Relaxed point defects in Ho3Ni6Si2 (Im-3m)

Each is one defect in a periodic cell, named by the atoms that it adds and removes. Nearby atoms may have rearranged, and its site needn't be the most stable one. Unless it was free, the lattice is the bulk crystal's, which may come from another functional.

One interstitial C atom (CHo6Ni12Si4, net moment 0.7 μB), relaxed in r2SCAN with the lattice free:
23
Lattice="4.3395 4.3395 -4.3395 4.3395 4.3395 4.3395 4.3395 -4.3395 4.3395" pbc="T T T"
Si 6.48 6.48 -2.148
Ho 4.31 4.31 -1.893
Ni 7.166 4.31 -1.463
Ho 8.65 2.395 0.021
Ni 2.826 2.826 0.021
Ni 5.794 2.826 0.021
Ni 5.794 5.794 0.021
Ho 8.65 6.225 0.021
C 8.65 8.649 0.021
Ni 4.31 1.454 1.505
Ni 7.166 4.31 1.505
Ni 10.134 4.31 1.505
Ho 4.31 4.31 1.936
Si 6.48 2.14 2.191
Si 6.48 6.48 2.191
Si 10.82 6.48 2.191
Ni 5.794 -0.03 2.877
Ni 8.65 2.826 2.877
Ni 8.65 5.794 2.877
Ni 7.166 1.454 4.361
Ho 6.735 4.31 4.361
Ho 10.565 4.31 4.361
Ni 8.65 2.826 5.845
